Relaxed crystal structures

KAlSi (P63/mmc), relaxed in r2SCAN:
{"group": "P6_3/mmc", "cell": {"a": 4.231, "c": 10.951}, "sites": [["K", "2a", 0, 0, 0], ["Al", "2c", "1/3", "2/3", 0.25], ["Si", "2d", "1/3", "2/3", 0.75]]}

KPtSi (P63/mmc), relaxed in r2SCAN:
{"group": "P6_3/mmc", "cell": {"a": 4.012, "c": 10.957}, "sites": [["K", "2a", 0, 0, 0], ["Pt", "2c", "1/3", "2/3", 0.25], ["Si", "2d", "1/3", "2/3", 0.75]]}

NaGaSi (P63/mmc), relaxed in PBEsol:
{"group": "P6_3/mmc", "cell": {"a": 4.098, "c": 9.196}, "sites": [["Na", "2a", 0, 0, 0], ["Ga", "2c", "1/3", "2/3", 0.25], ["Si", "2d", "1/3", "2/3", 0.75]]}
